Relaxed structures from a DFT study of atomic H adsorbed on Ir(111) precovered with 3.1 acac per nm²

They can include metastable forms and reference structures, such as a clean host or a free molecule. Learned potentials proposed many of the starting structures, and made any amorphous part.

A slab (C25H36Ir150O10), relaxed in rev-vdW-DF2 with the first 100 atoms held:
221
Lattice="13.643 0 0 -6.8215 11.8152 0 0 0 30" pbc="T T F"
Ir 1.364 0.788 6
Ir 4.093 0.788 6
Ir 6.821 0.788 6
Ir 9.55 0.788 6
Ir 12.279 0.788 6
Ir 0 3.151 6
Ir 2.729 3.151 6
Ir 5.457 3.151 6
Ir 8.186 3.151 6
Ir 10.914 3.151 6
Ir -1.364 5.514 6
Ir 1.364 5.514 6
Ir 4.093 5.514 6
Ir 6.822 5.514 6
Ir 9.55 5.514 6
Ir -2.729 7.877 6
Ir 0 7.877 6
Ir 2.729 7.877 6
Ir 5.457 7.877 6
Ir 8.186 7.877 6
Ir -4.093 10.24 6
Ir -1.364 10.24 6
Ir 1.364 10.24 6
Ir 4.093 10.24 6
Ir 6.822 10.24 6
Ir 0 0 8.228
Ir 2.729 0 8.228
Ir 5.457 0 8.228
Ir 8.186 0 8.228
Ir 10.914 0 8.228
Ir -1.364 2.363 8.228
Ir 1.364 2.363 8.228
Ir 4.093 2.363 8.228
Ir 6.822 2.363 8.228
Ir 9.55 2.363 8.228
Ir -2.729 4.726 8.228
Ir 0 4.726 8.228
Ir 2.729 4.726 8.228
Ir 5.457 4.726 8.228
Ir 8.186 4.726 8.228
Ir -4.093 7.089 8.228
Ir -1.364 7.089 8.228
Ir 1.364 7.089 8.228
Ir 4.093 7.089 8.228
Ir 6.821 7.089 8.228
Ir -5.457 9.452 8.228
Ir -2.729 9.452 8.228
Ir 0 9.452 8.228
Ir 2.729 9.452 8.228
Ir 5.457 9.452 8.228
Ir 0 1.575 10.456
Ir 2.729 1.575 10.456
Ir 5.457 1.575 10.456
Ir 8.186 1.575 10.456
Ir 10.914 1.575 10.456
Ir -1.364 3.938 10.456
Ir 1.364 3.938 10.456
Ir 4.093 3.938 10.456
Ir 6.822 3.938 10.456
Ir 9.55 3.938 10.456
Ir -2.729 6.301 10.456
Ir 0 6.301 10.456
Ir 2.729 6.301 10.456
Ir 5.457 6.301 10.456
Ir 8.186 6.301 10.456
Ir -4.093 8.665 10.456
Ir -1.364 8.665 10.456
Ir 1.364 8.665 10.456
Ir 4.093 8.665 10.456
Ir 6.821 8.665 10.456
Ir -5.457 11.027 10.456
Ir -2.729 11.027 10.456
Ir 0 11.027 10.456
Ir 2.729 11.027 10.456
Ir 5.457 11.027 10.456
Ir 1.364 0.788 12.684
Ir 4.093 0.788 12.684
Ir 6.821 0.788 12.684
Ir 9.55 0.788 12.684
Ir 12.279 0.788 12.684
Ir 0 3.151 12.684
Ir 2.729 3.151 12.684
Ir 5.457 3.151 12.684
Ir 8.186 3.151 12.684
Ir 10.914 3.151 12.684
Ir -1.364 5.514 12.684
Ir 1.364 5.514 12.684
Ir 4.093 5.514 12.684
Ir 6.822 5.514 12.684
Ir 9.55 5.514 12.684
Ir -2.729 7.877 12.684
Ir 0 7.877 12.684
Ir 2.729 7.877 12.684
Ir 5.457 7.877 12.684
Ir 8.186 7.877 12.684
Ir -4.093 10.24 12.684
Ir -1.364 10.24 12.684
Ir 1.364 10.24 12.684
Ir 4.093 10.24 12.684
Ir 6.822 10.24 12.684
Ir 5.45 0.013 14.919
Ir 10.903 0.011 14.944
Ir 1.367 2.383 14.895
Ir 4.103 2.374 14.9
Ir 6.812 2.374 14.928
Ir 9.537 2.359 14.901
Ir 12.259 2.355 14.885
Ir 0.002 4.736 14.904
Ir 2.723 4.737 14.927
Ir 5.462 4.721 14.907
Ir 8.182 4.721 14.917
Ir 10.889 4.719 14.882
Ir -4.089 7.099 14.905
Ir -1.37 7.089 14.912
Ir 1.361 7.087 14.904
Ir 4.09 7.086 14.896
Ir 6.836 7.103 14.922
Ir -5.455 9.447 14.929
Ir -2.736 9.449 14.898
Ir -0.027 9.45 14.925
Ir 2.726 9.486 14.912
Ir 5.469 9.462 14.912
Ir -4.108 11.807 14.898
Ir 1.336 11.804 14.938
Ir 6.818 11.804 14.904
Ir 0.02 1.604 17.038
Ir 2.708 1.564 17.039
Ir -1.368 3.935 17.032
Ir 4.079 8.647 17.049
Ir 1.386 8.682 17.05
Ir 5.452 1.585 17.112
Ir 8.178 1.568 17.089
Ir 10.985 1.599 17.099
Ir 1.368 3.909 17.13
Ir 4.096 3.943 17.135
Ir 6.836 3.954 17.1
Ir -2.736 6.244 17.052
Ir 2.762 6.318 17.116
Ir 5.455 6.337 17.053
Ir 8.216 6.294 17.132
Ir -1.346 8.581 17.09
Ir 6.846 8.643 17.134
Ir -5.445 11.027 17.101
Ir -2.747 11.048 17.096
Ir -0.039 10.994 17.132
Ir 2.717 11.019 17.146
Ir 5.461 11.016 17.14
Ir 9.565 3.885 17.23
Ir 0.008 6.276 17.154
Ir -4.034 8.673 17.205
H 8.209 6.301 18.732
C 8.512 1.789 19.134
O 10.87 2.107 19.089
C 9.681 2.822 19.149
O -1.846 8.388 19.06
C -3.061 9.057 19.139
C -2.757 10.584 19.129
O 6.669 4.132 19.238
O 5.153 1.658 19.281
O 1.127 3.95 19.29
C 4.275 3.905 19.293
C 0.142 6.144 19.302
O 2.524 6.565 19.297
O 6.526 8.677 19.282
C 5.606 10.904 19.305
O -0.353 10.965 19.252
O -5.648 11.239 19.263
O 2.555 11.33 19.264
C 1.342 6.982 19.538
H 7.626 2.21 19.634
C 5.546 4.577 19.623
H -3.571 11.11 19.644
C 6.837 11.662 19.575
C 4.302 2.494 19.706
H 3.426 4.438 19.729
H -0.748 6.617 19.736
C 5.678 9.5 19.725
H 4.741 11.412 19.738
C 8.924 0.541 19.824
C 0.356 4.789 19.823
C -1.467 10.854 19.817
H 1.901 9.011 20.037
H 10.463 4.585 20.12
H 0.693 1.789 20.168
H -4.065 7.457 20.173
H 0.148 8.637 20.207
H 12.563 1.533 20.334
C 9.676 3.835 20.283
H 8.709 4.349 20.331
C 1.166 8.249 20.329
C -3.904 8.539 20.29
H -4.878 9.042 20.318
C -0.089 1.07 20.435
H 6.298 6.439 20.369
H 4.074 8.268 20.385
H 2.965 1.075 20.622
C 5.552 5.678 20.64
H 4.559 6.129 20.739
C 3.402 2.061 20.831
C 4.756 9.022 20.813
H -1.232 3.851 20.87
H 2.603 2.791 21.001
C -0.309 4.404 21.114
H 9.865 3.325 21.25
H 4.168 9.84 21.244
C 8.895 0.511 21.328
H -3.379 8.712 21.25
C -1.453 10.883 21.322
H 1.325 7.997 21.398
H 0.055 0.758 21.489
H 5.843 5.241 21.615
H 5.348 8.524 21.597
H 9.846 0.944 21.689
H 8.081 1.131 21.726
H 4.011 1.98 21.75
H 0.335 3.731 21.696
H -0.585 5.285 21.709
H -1.278 9.852 21.676
H -2.415 11.215 21.728
H 1.996 11.295 21.699
H -0.637 11.516 21.693

A slab (C25H36Ir150O10), relaxed in rev-vdW-DF2 with the first 100 atoms held:
221
Lattice="13.643 0 0 -6.8215 11.8152 0 0 0 30" pbc="T T F"
Ir 1.364 0.788 6
Ir 4.093 0.788 6
Ir 6.821 0.788 6
Ir 9.55 0.788 6
Ir 12.279 0.788 6
Ir 0 3.151 6
Ir 2.729 3.151 6
Ir 5.457 3.151 6
Ir 8.186 3.151 6
Ir 10.914 3.151 6
Ir -1.364 5.514 6
Ir 1.364 5.514 6
Ir 4.093 5.514 6
Ir 6.822 5.514 6
Ir 9.55 5.514 6
Ir -2.729 7.877 6
Ir 0 7.877 6
Ir 2.729 7.877 6
Ir 5.457 7.877 6
Ir 8.186 7.877 6
Ir -4.093 10.24 6
Ir -1.364 10.24 6
Ir 1.364 10.24 6
Ir 4.093 10.24 6
Ir 6.822 10.24 6
Ir 0 0 8.228
Ir 2.729 0 8.228
Ir 5.457 0 8.228
Ir 8.186 0 8.228
Ir 10.914 0 8.228
Ir -1.364 2.363 8.228
Ir 1.364 2.363 8.228
Ir 4.093 2.363 8.228
Ir 6.822 2.363 8.228
Ir 9.55 2.363 8.228
Ir -2.729 4.726 8.228
Ir 0 4.726 8.228
Ir 2.729 4.726 8.228
Ir 5.457 4.726 8.228
Ir 8.186 4.726 8.228
Ir -4.093 7.089 8.228
Ir -1.364 7.089 8.228
Ir 1.364 7.089 8.228
Ir 4.093 7.089 8.228
Ir 6.821 7.089 8.228
Ir -5.457 9.452 8.228
Ir -2.729 9.452 8.228
Ir 0 9.452 8.228
Ir 2.729 9.452 8.228
Ir 5.457 9.452 8.228
Ir 0 1.575 10.456
Ir 2.729 1.575 10.456
Ir 5.457 1.575 10.456
Ir 8.186 1.575 10.456
Ir 10.914 1.575 10.456
Ir -1.364 3.938 10.456
Ir 1.364 3.938 10.456
Ir 4.093 3.938 10.456
Ir 6.822 3.938 10.456
Ir 9.55 3.938 10.456
Ir -2.729 6.301 10.456
Ir 0 6.301 10.456
Ir 2.729 6.301 10.456
Ir 5.457 6.301 10.456
Ir 8.186 6.301 10.456
Ir -4.093 8.665 10.456
Ir -1.364 8.665 10.456
Ir 1.364 8.665 10.456
Ir 4.093 8.665 10.456
Ir 6.821 8.665 10.456
Ir -5.457 11.027 10.456
Ir -2.729 11.027 10.456
Ir 0 11.027 10.456
Ir 2.729 11.027 10.456
Ir 5.457 11.027 10.456
Ir 1.364 0.788 12.684
Ir 4.093 0.788 12.684
Ir 6.821 0.788 12.684
Ir 9.55 0.788 12.684
Ir 12.279 0.788 12.684
Ir 0 3.151 12.684
Ir 2.729 3.151 12.684
Ir 5.457 3.151 12.684
Ir 8.186 3.151 12.684
Ir 10.914 3.151 12.684
Ir -1.364 5.514 12.684
Ir 1.364 5.514 12.684
Ir 4.093 5.514 12.684
Ir 6.822 5.514 12.684
Ir 9.55 5.514 12.684
Ir -2.729 7.877 12.684
Ir 0 7.877 12.684
Ir 2.729 7.877 12.684
Ir 5.457 7.877 12.684
Ir 8.186 7.877 12.684
Ir -4.093 10.24 12.684
Ir -1.364 10.24 12.684
Ir 1.364 10.24 12.684
Ir 4.093 10.24 12.684
Ir 6.822 10.24 12.684
Ir 2.725 0.027 14.936
Ir 1.338 2.348 14.931
Ir 4.076 2.382 14.93
Ir 6.813 2.36 14.9
Ir 9.53 2.36 14.894
Ir 12.275 2.362 14.888
Ir 2.723 4.726 14.898
Ir 5.459 4.722 14.894
Ir 8.178 4.711 14.891
Ir -2.73 4.751 14.879
Ir 0.002 4.751 14.89
Ir -4.093 7.097 14.907
Ir -1.362 7.106 14.901
Ir 1.362 7.095 14.949
Ir 4.087 7.078 14.905
Ir 6.831 7.098 14.906
Ir 5.458 9.447 14.906
Ir -5.457 9.454 14.903
Ir -2.75 9.455 14.941
Ir -1.392 11.803 14.942
Ir 4.086 11.809 14.902
Ir 6.795 11.81 14.928
Ir 8.185 0.004 14.951
Ir 2.708 9.449 14.955
Ir 0.005 9.487 14.954
Ir -1.371 3.941 17.021
Ir 9.602 3.961 17.041
Ir -0.038 1.571 17.129
Ir 2.715 1.613 17.126
Ir 5.441 1.578 17.085
Ir 8.246 1.605 17.085
Ir 10.914 1.605 17.084
Ir 1.34 3.935 17.087
Ir 4.167 3.978 17.078
Ir 8.192 6.239 17.101
Ir 0.013 6.252 17.087
Ir 5.497 6.313 17.059
Ir -4.096 8.586 17.1
Ir 4.116 8.603 17.075
Ir -1.366 8.678 17.091
Ir 5.46 10.946 17.081
Ir -5.469 11.038 17.082
Ir -2.767 11.021 17.137
Ir 6.844 3.892 17.195
Ir -2.677 6.304 17.203
Ir 2.758 6.257 17.221
Ir 1.379 8.661 17.171
Ir 6.865 8.66 17.216
Ir 2.787 11.039 17.226
Ir 0.013 11.066 17.15
H 8.199 6.144 18.696
C 10.88 1.202 19.134
C 5.78 1.849 19.125
O 8.134 2.124 19.057
C 6.964 2.863 19.132
C 1.713 4.17 19.127
O 4.072 4.457 19.055
C 2.895 5.187 19.142
O -0.498 6.071 19.062
C -1.719 6.722 19.134
C -1.432 8.252 19.134
O -4.527 8.517 19.081
C 7.869 9.115 19.147
C -5.525 10.65 19.129
O 5.034 10.839 19.061
C 3.817 11.48 19.155
O -0.372 1.631 19.268
O 2.565 1.893 19.253
O 0.974 8.627 19.274
O -3.118 11.037 19.263
O -0.187 11.383 19.271
H 10.03 1.708 19.614
H 4.91 2.301 19.625
H 0.835 4.606 19.629
H -2.256 8.784 19.632
H -6.354 11.176 19.627
C 6.182 0.599 19.824
C 12.134 1.591 19.806
C 2.132 2.926 19.818
C -0.143 8.525 19.829
C -4.236 10.924 19.82
H -2.762 5.112 20.113
H 3.769 6.885 20.143
H 7.887 4.503 20.176
H 6.892 7.478 20.155
H 2.826 9.88 20.205
C 6.998 3.864 20.273
H 6.095 4.489 20.263
C -2.587 6.189 20.261
C 2.939 6.178 20.29
H -3.552 6.713 20.279
C 7.015 8.564 20.277
H 6.03 9.048 20.28
C 3.002 10.957 20.322
H 1.999 6.739 20.351
H 2.035 11.473 20.382
H 7.058 3.333 21.243
H 3.105 5.645 21.246
H -2.076 6.331 21.234
C 6.142 0.588 21.326
C 12.055 1.989 21.253
C 2.152 2.921 21.321
H 11.553 2.971 21.31
C -0.141 8.59 21.331
H 7.51 8.748 21.251
C -4.237 10.952 21.323
H 3.56 11.12 21.266
H 3.121 3.348 21.638
H 7.069 1.069 21.686
H 5.298 1.179 21.706
H 2.079 1.9 21.715
H -0.592 2.068 21.703
H 1.36 3.558 21.735
H -0.101 7.553 21.711
H -1.069 9.04 21.71
H 0.74 9.13 21.7
H -4.177 9.905 21.671
H -5.173 11.373 21.714
H -0.711 11.379 21.716
H -3.369 11.498 21.712
H 11.431 1.279 21.815

A slab (C25H36Ir150O10), relaxed in rev-vdW-DF2 with the first 100 atoms held:
221
Lattice="13.643 0 0 -6.8215 11.8152 0 0 0 30" pbc="T T F"
Ir 1.364 0.788 6
Ir 4.093 0.788 6
Ir 6.821 0.788 6
Ir 9.55 0.788 6
Ir 12.279 0.788 6
Ir 0 3.151 6
Ir 2.729 3.151 6
Ir 5.457 3.151 6
Ir 8.186 3.151 6
Ir 10.914 3.151 6
Ir -1.364 5.514 6
Ir 1.364 5.514 6
Ir 4.093 5.514 6
Ir 6.822 5.514 6
Ir 9.55 5.514 6
Ir -2.729 7.877 6
Ir 0 7.877 6
Ir 2.729 7.877 6
Ir 5.457 7.877 6
Ir 8.186 7.877 6
Ir -4.093 10.24 6
Ir -1.364 10.24 6
Ir 1.364 10.24 6
Ir 4.093 10.24 6
Ir 6.822 10.24 6
Ir 0 0 8.228
Ir 2.729 0 8.228
Ir 5.457 0 8.228
Ir 8.186 0 8.228
Ir 10.914 0 8.228
Ir -1.364 2.363 8.228
Ir 1.364 2.363 8.228
Ir 4.093 2.363 8.228
Ir 6.822 2.363 8.228
Ir 9.55 2.363 8.228
Ir -2.729 4.726 8.228
Ir 0 4.726 8.228
Ir 2.729 4.726 8.228
Ir 5.457 4.726 8.228
Ir 8.186 4.726 8.228
Ir -4.093 7.089 8.228
Ir -1.364 7.089 8.228
Ir 1.364 7.089 8.228
Ir 4.093 7.089 8.228
Ir 6.821 7.089 8.228
Ir -5.457 9.452 8.228
Ir -2.729 9.452 8.228
Ir 0 9.452 8.228
Ir 2.729 9.452 8.228
Ir 5.457 9.452 8.228
Ir 0 1.575 10.456
Ir 2.729 1.575 10.456
Ir 5.457 1.575 10.456
Ir 8.186 1.575 10.456
Ir 10.914 1.575 10.456
Ir -1.364 3.938 10.456
Ir 1.364 3.938 10.456
Ir 4.093 3.938 10.456
Ir 6.822 3.938 10.456
Ir 9.55 3.938 10.456
Ir -2.729 6.301 10.456
Ir 0 6.301 10.456
Ir 2.729 6.301 10.456
Ir 5.457 6.301 10.456
Ir 8.186 6.301 10.456
Ir -4.093 8.665 10.456
Ir -1.364 8.665 10.456
Ir 1.364 8.665 10.456
Ir 4.093 8.665 10.456
Ir 6.821 8.665 10.456
Ir -5.457 11.027 10.456
Ir -2.729 11.027 10.456
Ir 0 11.027 10.456
Ir 2.729 11.027 10.456
Ir 5.457 11.027 10.456
Ir 1.364 0.788 12.684
Ir 4.093 0.788 12.684
Ir 6.821 0.788 12.684
Ir 9.55 0.788 12.684
Ir 12.279 0.788 12.684
Ir 0 3.151 12.684
Ir 2.729 3.151 12.684
Ir 5.457 3.151 12.684
Ir 8.186 3.151 12.684
Ir 10.914 3.151 12.684
Ir -1.364 5.514 12.684
Ir 1.364 5.514 12.684
Ir 4.093 5.514 12.684
Ir 6.822 5.514 12.684
Ir 9.55 5.514 12.684
Ir -2.729 7.877 12.684
Ir 0 7.877 12.684
Ir 2.729 7.877 12.684
Ir 5.457 7.877 12.684
Ir 8.186 7.877 12.684
Ir -4.093 10.24 12.684
Ir -1.364 10.24 12.684
Ir 1.364 10.24 12.684
Ir 4.093 10.24 12.684
Ir 6.822 10.24 12.684
Ir 10.913 -0.001 14.912
Ir 1.392 2.341 14.912
Ir 4.097 2.349 14.944
Ir 6.806 2.348 14.886
Ir 9.559 2.362 14.905
Ir 12.276 2.362 14.903
Ir -2.72 4.718 14.927
Ir -0.004 4.717 14.892
Ir 2.745 4.726 14.908
Ir 5.447 4.727 14.904
Ir 8.202 4.717 14.896
Ir -4.078 7.093 14.901
Ir -1.367 7.093 14.908
Ir 1.384 7.089 14.917
Ir 4.097 7.091 14.928
Ir 6.808 7.08 14.898
Ir -5.45 9.44 14.921
Ir -2.724 9.439 14.925
Ir 5.456 9.449 14.894
Ir -0.007 9.454 14.909
Ir 2.742 9.453 14.897
Ir -4.117 11.797 14.939
Ir -1.372 11.806 14.901
Ir 1.345 11.8 14.888
Ir 6.81 11.794 14.926
Ir 8.179 1.591 17.032
Ir 1.346 3.937 17.045
Ir 6.852 3.944 17.041
Ir 8.168 6.291 17.036
Ir 0.021 1.594 17.052
Ir 2.708 1.575 17.146
Ir 5.512 1.626 17.101
Ir -1.333 3.969 17.115
Ir 4.08 3.955 17.142
Ir 9.527 3.963 17.13
Ir -2.727 6.308 17.14
Ir 0.033 6.294 17.057
Ir 2.716 6.343 17.136
Ir 5.464 6.313 17.102
Ir 6.825 8.639 17.097
Ir -4.089 8.662 17.111
Ir -1.346 8.672 17.098
Ir 1.376 8.659 17.081
Ir -5.507 11.013 17.132
Ir -2.741 11.026 17.093
Ir 2.701 11.056 17.064
Ir 5.4 11.087 17.089
Ir 10.899 1.602 17.152
Ir 4.124 8.711 17.201
Ir -0.066 11.083 17.278
H 1.306 10.23 18.162
O 5.856 1.292 19.101
C 6.412 8.859 19.129
C 4.937 9.359 19.133
O 4.966 10.746 19.057
C -2.41 11.209 19.145
O -1.233 8.435 19.231
C -0.935 11.722 19.181
O 2.881 1.284 19.261
C 10.856 1.78 19.299
O -1.221 3.627 19.287
O 9.455 3.736 19.291
C 4.076 4.126 19.299
O 2.61 6.04 19.294
O 5.566 6.022 19.255
C -2.654 6.489 19.3
O -4.156 8.376 19.284
O -5.696 10.749 19.256
C 12.189 2.393 19.528
C 5.355 4.806 19.566
C -1.416 7.234 19.6
H 6.46 7.892 19.646
H -2.481 10.231 19.644
H 10.818 0.775 19.736
H 4.081 3.124 19.733
H -2.62 5.487 19.737
C -3.858 7.221 19.71
C 3.527 0.37 19.827
C 9.802 2.654 19.829
C 2.918 4.908 19.754
C 7.29 9.841 19.818
H 0.578 1.861 20.041
H 3.031 9.257 20.136
H 13.018 0.534 20.209
H 7.37 4.429 20.182
H 0.949 11.564 20.227
C -0.452 1.609 20.328
H 6.263 3.02 20.341
H 4.034 7.79 20.322
C 4.057 8.886 20.277
C 6.354 4.11 20.439
H 0.574 6.995 20.36
H -0.118 10.146 20.419
C -0.094 11.241 20.355
H 1.126 4.03 20.478
H -0.494 5.556 20.566
C -0.445 6.651 20.58
H 7.878 6.747 20.59
C 8.948 6.654 20.825
H 8.218 1.76 20.919
C 2.091 4.372 20.89
H 9.195 5.604 21.012
C 9.162 2.288 21.138
H 4.442 9.281 21.238
C 3.464 0.359 21.33
C 7.315 9.836 21.323
H -0.48 11.666 21.302
H -0.598 1.876 21.396
H 2.579 3.53 21.396
H 6.144 4.394 21.49
H 1.877 5.179 21.605
H -0.729 6.999 21.593
H 2.519 0.791 21.685
H 4.296 0.983 21.704
H 9.799 1.619 21.732
H 8.909 3.191 21.711
H 9.15 7.238 21.741
H 7.104 8.839 21.727
H -5.369 10.211 21.701
H 6.518 10.515 21.674
H -3.216 11.162 21.731

A slab (C25H36Ir150O10), relaxed in rev-vdW-DF2 with the first 100 atoms held:
221
Lattice="13.643 0 0 -6.8215 11.8152 0 0 0 30" pbc="T T F"
Ir 1.364 0.788 6
Ir 4.093 0.788 6
Ir 6.821 0.788 6
Ir 9.55 0.788 6
Ir 12.279 0.788 6
Ir 0 3.151 6
Ir 2.729 3.151 6
Ir 5.457 3.151 6
Ir 8.186 3.151 6
Ir 10.914 3.151 6
Ir -1.364 5.514 6
Ir 1.364 5.514 6
Ir 4.093 5.514 6
Ir 6.822 5.514 6
Ir 9.55 5.514 6
Ir -2.729 7.877 6
Ir 0 7.877 6
Ir 2.729 7.877 6
Ir 5.457 7.877 6
Ir 8.186 7.877 6
Ir -4.093 10.24 6
Ir -1.364 10.24 6
Ir 1.364 10.24 6
Ir 4.093 10.24 6
Ir 6.822 10.24 6
Ir 0 0 8.228
Ir 2.729 0 8.228
Ir 5.457 0 8.228
Ir 8.186 0 8.228
Ir 10.914 0 8.228
Ir -1.364 2.363 8.228
Ir 1.364 2.363 8.228
Ir 4.093 2.363 8.228
Ir 6.822 2.363 8.228
Ir 9.55 2.363 8.228
Ir -2.729 4.726 8.228
Ir 0 4.726 8.228
Ir 2.729 4.726 8.228
Ir 5.457 4.726 8.228
Ir 8.186 4.726 8.228
Ir -4.093 7.089 8.228
Ir -1.364 7.089 8.228
Ir 1.364 7.089 8.228
Ir 4.093 7.089 8.228
Ir 6.821 7.089 8.228
Ir -5.457 9.452 8.228
Ir -2.729 9.452 8.228
Ir 0 9.452 8.228
Ir 2.729 9.452 8.228
Ir 5.457 9.452 8.228
Ir 0 1.575 10.456
Ir 2.729 1.575 10.456
Ir 5.457 1.575 10.456
Ir 8.186 1.575 10.456
Ir 10.914 1.575 10.456
Ir -1.364 3.938 10.456
Ir 1.364 3.938 10.456
Ir 4.093 3.938 10.456
Ir 6.822 3.938 10.456
Ir 9.55 3.938 10.456
Ir -2.729 6.301 10.456
Ir 0 6.301 10.456
Ir 2.729 6.301 10.456
Ir 5.457 6.301 10.456
Ir 8.186 6.301 10.456
Ir -4.093 8.665 10.456
Ir -1.364 8.665 10.456
Ir 1.364 8.665 10.456
Ir 4.093 8.665 10.456
Ir 6.821 8.665 10.456
Ir -5.457 11.027 10.456
Ir -2.729 11.027 10.456
Ir 0 11.027 10.456
Ir 2.729 11.027 10.456
Ir 5.457 11.027 10.456
Ir 1.364 0.788 12.684
Ir 4.093 0.788 12.684
Ir 6.821 0.788 12.684
Ir 9.55 0.788 12.684
Ir 12.279 0.788 12.684
Ir 0 3.151 12.684
Ir 2.729 3.151 12.684
Ir 5.457 3.151 12.684
Ir 8.186 3.151 12.684
Ir 10.914 3.151 12.684
Ir -1.364 5.514 12.684
Ir 1.364 5.514 12.684
Ir 4.093 5.514 12.684
Ir 6.822 5.514 12.684
Ir 9.55 5.514 12.684
Ir -2.729 7.877 12.684
Ir 0 7.877 12.684
Ir 2.729 7.877 12.684
Ir 5.457 7.877 12.684
Ir 8.186 7.877 12.684
Ir -4.093 10.24 12.684
Ir -1.364 10.24 12.684
Ir 1.364 10.24 12.684
Ir 4.093 10.24 12.684
Ir 6.822 10.24 12.684
Ir 2.718 -0.001 14.901
Ir 5.462 0.015 14.931
Ir 1.364 2.393 14.912
Ir 4.102 2.375 14.904
Ir 6.825 2.361 14.94
Ir 9.538 2.359 14.903
Ir 12.251 2.36 14.923
Ir -0.028 4.711 14.931
Ir 2.716 4.738 14.937
Ir 5.461 4.718 14.907
Ir 8.171 4.728 14.911
Ir 10.901 4.727 14.891
Ir -4.09 7.112 14.893
Ir -1.37 7.105 14.897
Ir 1.355 7.082 14.895
Ir 4.086 7.08 14.888
Ir 6.838 7.107 14.911
Ir -0.008 9.447 14.944
Ir 2.707 9.441 14.886
Ir -5.456 9.458 14.928
Ir -2.729 9.46 14.899
Ir 5.464 9.459 14.912
Ir 1.342 11.809 14.946
Ir 4.083 11.814 14.911
Ir 6.816 11.811 14.906
Ir 0.016 1.596 17.048
Ir 2.708 1.569 17.044
Ir -2.732 6.296 17.026
Ir 5.476 6.331 17.04
Ir 4.095 8.66 17.037
Ir 10.929 1.499 17.091
Ir 5.481 1.58 17.131
Ir -1.407 3.911 17.134
Ir 1.35 3.924 17.145
Ir 4.093 3.934 17.128
Ir 6.834 3.939 17.103
Ir 9.542 3.956 17.093
Ir -0.018 6.284 17.086
Ir 2.802 6.32 17.091
Ir 8.208 6.315 17.121
Ir -1.353 8.605 17.083
Ir 6.84 8.651 17.131
Ir -5.445 11.037 17.105
Ir 2.719 10.966 17.059
Ir -2.741 11.056 17.093
Ir 8.245 1.586 17.216
Ir 1.393 8.6 17.228
Ir -4.037 8.687 17.21
Ir 0.011 11.011 17.158
Ir 5.452 11.005 17.161
H 8.209 6.331 18.723
O 10.459 1.353 19.067
C 9.506 3.539 19.138
C 0.34 6.503 19.129
O 2.707 6.804 19.083
C 1.52 7.523 19.149
O -1.849 8.419 19.058
C -3.061 9.088 19.142
C -2.758 10.611 19.132
C 9.244 2.006 19.152
O 5.106 1.658 19.285
C 4.259 3.915 19.293
O -1.744 3.974 19.272
O 6.65 4.11 19.252
O 1.187 4.227 19.263
O 6.577 8.658 19.269
C 5.58 10.854 19.299
O -0.349 10.955 19.253
O -5.696 11.33 19.268
C 6.76 11.723 19.532
H 8.669 4.051 19.63
C 5.528 4.597 19.585
H -0.541 6.943 19.621
H -3.572 11.142 19.642
C 4.252 2.502 19.688
H 3.415 4.467 19.715
C 10.765 3.92 19.811
C 0.738 5.257 19.823
C 5.852 9.508 19.836
C -1.463 10.876 19.818
H 4.685 11.302 19.75
H 0.475 1.935 20.028
H 2.278 9.294 20.132
H 8.267 0.4 20.198
H 12.372 1.54 20.242
H -4.119 7.509 20.161
C -0.245 1.164 20.335
C 8.418 1.482 20.311
H 7.438 1.976 20.349
H 4.603 6.388 20.318
C 1.519 8.514 20.298
C -3.9 8.578 20.3
H 6.41 6.386 20.363
H 0.54 8.999 20.379
H -4.847 9.127 20.362
C 5.503 5.784 20.501
H 2.894 1.07 20.561
C 3.29 2.074 20.763
H 2.462 2.786 20.85
H 4.278 8.786 21.063
H -3.344 8.706 21.25
C 5.304 9.172 21.193
H 8.955 1.664 21.264
C 10.686 4.311 21.26
C 0.708 5.23 21.327
H 10.296 5.344 21.308
H 1.744 7.993 21.25
C -1.436 10.931 21.322
H -0.055 0.908 21.398
H 5.464 5.414 21.544
H 3.837 2.049 21.724
H 0.595 4.203 21.7
H -1.97 4.284 21.737
H 1.674 5.627 21.688
H -0.086 5.876 21.724
H 5.907 8.391 21.672
H -1.293 9.9 21.693
H -2.382 11.305 21.73
H -0.592 11.542 21.669
H 9.974 3.672 21.802
H 5.242 10.065 21.831
